Relaxed structures from a DFT study of interstitial H in amorphous InGaZnO4

They can include metastable forms and reference structures, such as a clean host or a free molecule. Learned potentials proposed many of the starting structures, and made any amorphous part.

A periodic cell (Ga24HIn24O96Zn24, charge -1), relaxed in HSE06:
169
Lattice="12.747 0 0 0 12.747 0 0 0 12.747" pbc="T T T"
In 8.727 1.877 0.148
O 6.805 2.942 0.098
O 2.705 4.365 0.068
In 7.039 10.123 0.137
O 3.841 7.035 0.243
O 8.235 12.261 0.211
O 9.919 3.556 0.256
O 6.793 5.709 0.333
O 10.558 6.982 0.26
Zn 5.067 2.057 0.496
Ga 9.988 11.503 0.515
O 11.285 0.085 0.635
O 6.037 8.334 0.609
O 9.038 9.587 0.635
In 0.185 3.193 0.749
In 3.365 11.602 0.673
O 1.535 12.591 1.117
O 1.007 6.681 1.167
O 12.508 10.279 1.298
Zn 3.842 8.701 1.373
O 3.963 0.807 1.519
Zn 7.002 7.088 1.709
Zn 6.72 4.243 1.794
Zn 3.326 4.008 1.875
O 1.732 2.925 2.125
Zn 10.144 4.02 2.09
Ga 10.424 6.959 2.074
Zn 12.44 12.202 2.112
O 8.236 1.658 2.157
O 5.07 3.255 2.165
Ga 2.174 1.139 2.345
O 11.597 2.711 2.285
O 7.019 10.377 2.339
In 7.782 12.434 2.441
O 3.861 10.434 2.468
O 9.641 11.437 2.456
O 11.288 5.498 2.687
O 8.614 7.225 2.688
In 8.955 9.382 2.787
O 8.328 4.351 2.928
O 10.925 8.5 2.903
O 3.45 7.733 3.044
Ga 12.401 9.563 2.978
O 6.207 6.047 3.231
In 1.484 6.875 3.184
Zn 5.055 1.595 3.252
Ga 5.469 10.639 3.317
O 0.594 0.82 3.431
O 2.994 5.143 3.517
O 5.899 12.459 3.574
Ga 4.475 6.378 3.739
O 1.105 8.862 3.832
O 11.977 11.133 3.858
O 3.193 1.582 3.989
Ga 11.985 2.146 3.971
In 8.459 2.475 4.09
Ga 8.047 5.833 4.174
Zn 2.992 9.527 4.339
O 8.353 0.242 4.546
In 10.051 11.652 4.588
O 5.185 9.552 4.741
O 6.466 2.055 4.807
O 10.252 3.338 4.768
In 2.309 3.473 4.771
In 11.455 5.282 4.753
O 8.891 9.835 4.793
O 11.147 0.798 4.927
Zn 0.357 12.299 4.912
O 0.23 3.413 5.016
O 9.677 6.348 5.015
O 0.47 6.431 4.962
O 2.235 11.554 5.123
Ga 6.601 0.22 5.345
Ga 3.149 0.364 5.395
O 4.584 6.875 5.482
O 7.616 4.558 5.574
Zn 5.938 3.592 5.883
O 4.047 3.659 5.907
O 7.402 7.249 5.881
Ga 5.812 8.242 5.867
In 9.47 8.195 6.037
O 11.393 9.019 6.024
O 4.792 12.729 6.021
In 0.497 8.114 6.287
O 2.508 9.012 6.302
O 2.221 1.486 6.545
Zn 9.575 3.885 6.603
Zn 3.852 5.555 6.639
O 10.058 11.726 6.728
O 1.908 4.404 6.938
O 11.422 4.882 6.909
Zn 1.705 10.805 6.899
O 12.731 12.29 6.864
In 10.876 0.913 6.994
O 7.02 12.231 7.035
Ga 0.171 3.789 7.079
Ga 7.339 5.739 7.131
Zn 11.568 10.498 7.338
O 9.339 2.144 7.531
O 5.674 4.974 7.464
O 5.554 8.825 7.584
Ga 8.486 11.345 7.635
O 12.459 2.091 7.721
O 8.373 9.513 7.809
Ga 1.129 0.68 7.86
In 3.214 2.895 7.86
O 0.468 9.68 7.907
O 10.181 7.271 8.003
In 5.136 12.387 8.032
O 8.679 4.8 8.093
In 3.591 8.888 8.104
O 3.445 6.778 8.224
O 0.369 7.047 8.269
O 4.756 1.668 8.421
O 2.291 11.996 8.364
Ga 11.584 5.976 8.495
O 7.061 6.819 8.808
Zn 10.04 9.035 8.881
O 0.197 4.44 8.993
In 1.826 5.725 9.126
In 5.137 5.965 9.239
O 4.578 10.767 9.184
O 1.78 1.8 9.297
In 6.87 8.892 9.308
O 9.042 11.992 9.254
In 8.785 2.86 9.425
O 3.429 4.349 9.391
In 8.949 6.334 9.614
Zn 0.405 8.671 9.572
O 11.867 0.068 9.653
O 2.386 9.313 9.775
Ga 10.681 11.302 9.801
In 12.609 2.546 9.958
O 6.742 3.274 9.957
Ga 2.276 11.175 10.032
H 12.623 12.304 10.032
O 6.094 0.153 10.11
Ga 5.574 1.918 10.052
O 10.71 3.128 10.222
O 10.936 5.973 10.261
O 8.886 8.305 10.394
O 5.143 7.835 10.562
O 6.885 10.41 10.766
Zn 7.949 12.389 10.791
O 8.626 1.432 10.945
Ga 5.184 11.436 10.856
Zn 2.546 1.28 11.05
O 8.643 4.789 10.982
O 1.96 6.685 11
O 0.734 11.331 11.063
O 5.345 5.222 11.16
O 3.336 12.207 11.182
Zn 3.738 4.05 11.262
Zn 3.243 8.331 11.261
O 4.292 2.178 11.408
O 12.397 8.444 11.372
Ga 10.552 4.475 11.495
Ga 6.976 4.324 11.611
O 10.481 10.814 11.577
O 0.728 1.874 11.836
In 10.285 8.722 11.894
O 12.345 4.652 12.192
Ga 5.515 6.875 12.202
Zn 0.13 0.003 12.287
Zn 12.378 6.627 12.281
Zn 0.706 9.798 12.457
Ga 2.273 6.124 12.728
O 2.698 9.623 12.71
O 5.307 11.288 12.687
